Relaxed structures from a DFT study of Cl on O's site in amorphous Ga2O3

They can include metastable forms and reference structures, such as a clean host or a free molecule. Learned potentials proposed many of the starting structures, and made any amorphous part.

A periodic cell (72 Ga and 108 O atoms), relaxed in r2SCAN:
180
Lattice="12.8193 0 0 0 12.8193 0 0 0 12.8193" pbc="T T T"
O 3.762 7.949 0.097
Ga 8.315 9.349 0.141
O 12.07 9.7 0.193
Ga 11.289 3.963 0.285
O 2.998 12.621 0.351
O 8.172 3.893 0.511
Ga 1.588 4.403 0.547
Ga 1.708 1.057 0.609
O 5.821 0.009 0.721
O 10.329 2.425 0.698
O 1.734 9.888 0.684
Ga 6.264 1.767 0.757
O 8.225 11.128 0.765
Ga 4.766 6.592 1
O 10.546 12.3 1.024
O 0.595 7.312 1.159
O 8.724 7.989 1.234
Ga 3.172 10.975 1.204
O 2.083 2.739 1.281
O 0.184 0.306 1.401
Ga 11.507 6.887 1.419
O 6.334 5.563 1.479
Ga 11.31 1.131 1.676
O 11.134 5.118 1.748
O 5.873 8.073 1.747
Ga 8.643 2.696 1.888
Ga 7.419 6.979 1.928
Ga 0.288 9.182 1.904
O 4.86 10.741 2.068
Ga 9.094 11.997 2.227
O 1.162 4.884 2.315
O 6.779 2.393 2.421
O 3.604 6.266 2.369
O 12.164 2.737 2.52
O 11.491 8.265 2.574
Ga 5.618 12.354 2.626
O 4.445 1.1 2.833
O 9.646 1.042 2.913
Ga 1.19 2.974 2.918
O 12.442 10.594 2.926
O 2.398 11.492 2.933
Ga 1.742 6.546 2.981
Ga 0.611 12.161 3.043
O 1.62 8.412 3.138
Ga 5.46 9.301 3.053
O 7.385 12.184 3.136
O 9.167 3.757 3.269
O 1.696 1.123 3.418
Ga 11.04 3.969 3.439
Ga 5.287 2.544 3.584
O 9.557 10.819 3.585
O 7.984 6.579 3.651
Ga 10.977 9.572 3.819
Ga 3.211 0.058 4
Ga 4.284 5.833 4.034
O 7.068 9.387 4.046
O 4.238 3.956 4.205
O 4.151 9.098 4.278
O 12.497 0.119 4.52
Ga 8.644 5.058 4.47
Ga 2.313 9.368 4.524
O 4.896 12.12 4.505
O 2.497 5.918 4.641
Ga 7.925 10.982 4.565
O 10.503 5.353 4.705
Ga 9.733 1.334 4.826
O 1.269 3.232 4.775
Ga 8.122 8.013 4.813
O 11.067 2.674 4.916
O 9.948 8.28 4.907
O 5.342 6.792 5.123
Ga 0.909 1.387 5.239
O 0.194 7.117 5.199
O 5.798 2.051 5.3
O 1.532 10.759 5.318
Ga 2.74 3.994 5.581
O 11.571 10.108 5.56
Ga 5.886 0.256 5.722
O 2.502 0.513 5.76
O 8.451 2.181 5.824
O 7.431 4.849 5.8
Ga 11.493 6.443 5.839
Ga 11.769 11.9 5.855
O 7.484 12.247 5.875
Ga 4.533 8.355 5.993
O 10.108 12.703 5.974
O 2.641 8.384 6.189
Ga 1.66 6.818 6.271
O 8.587 10.039 6.327
Ga 6.516 3.352 6.393
O 7.507 7.605 6.514
Ga 11.581 3.261 6.557
Ga 10.326 9.217 6.635
O 5.548 9.833 6.686
O 12.301 4.906 6.766
O 0.058 1.958 6.859
Ga 6.257 6.157 6.871
O 3.262 2.804 7.042
O 2.337 5.168 7.004
Ga 1.492 10.804 7.098
O 5.229 4.544 7.155
O 10.715 7.447 7.262
Ga 8.771 11.765 7.305
O 0.103 12.096 7.329
O 4.958 0.204 7.361
Ga 3.233 0.993 7.381
Ga 7.193 9.237 7.434
Ga 8.807 2.107 7.612
O 4.98 7.417 7.562
Ga 5.136 11.224 7.85
O 10.314 3.134 7.924
O 3.1 11.169 7.946
O 10.365 10.579 8.045
O 7.203 2.874 8.065
O 0.832 6.931 8.129
Ga 3.536 4.242 8.289
Ga 0.554 5.107 8.324
O 7.158 11.12 8.328
O 8.908 0.453 8.414
Ga 0.119 1.078 8.467
O 0.569 9.902 8.502
O 6.811 5.828 8.827
O 1.994 0.86 8.853
Ga 10.827 6.863 9.008
Ga 11.923 11.031 8.963
Ga 4.244 7.426 9.189
O 7.483 8.791 9.224
O 11.639 0.061 9.3
O 1.679 4.019 9.275
Ga 6.494 4.07 9.286
O 11.703 5.242 9.358
Ga 0.854 8.269 9.38
O 2.807 8.552 9.403
O 3.584 5.76 9.498
O 4.765 3.377 9.602
Ga 3.134 10.315 9.605
O 4.968 10.547 9.608
O 12.422 2.509 9.707
Ga 10.903 3.581 9.716
Ga 9.994 0.518 9.902
O 11.772 8.171 9.904
O 9.285 6.76 9.965
Ga 7.268 7.133 10.086
Ga 6.835 10.384 10.089
O 9.676 2.257 10.374
Ga 2.337 0.237 10.596
O 5.397 7.75 10.561
O 2.007 11.257 10.724
Ga 1.036 3.059 10.777
O 4.143 0.675 10.869
O 7.284 3.811 10.926
O 12.078 10.899 10.9
O 6.636 12.025 11.084
Ga 4.375 2.502 11.171
Ga 3.453 5.214 11.212
O 1.057 8.507 11.293
O 9.54 12.266 11.283
O 1.26 1.312 11.595
O 2.817 3.475 11.564
O 10.205 4.382 11.583
Ga 11.297 8.591 11.637
Ga 9.435 6.093 11.67
Ga 8.711 2.931 11.802
O 6.864 9.426 11.828
O 9.758 9.628 11.822
O 7.621 6.372 11.858
Ga 0.788 10.291 11.878
Ga 5.074 8.912 11.994
Ga 4.952 12.188 12
O 4.919 5.536 12.23
O 0.13 3.855 12.315
O 2.125 5.853 12.333
O 4.218 10.529 12.256
Ga 10.768 11.189 12.313
Ga 7.962 12.415 12.271
Ga 6.625 4.76 12.538
O 10.89 6.968 12.476
O 5.374 2.957 12.619
Ga 1.93 7.685 12.702
O 7.969 1.383 12.802
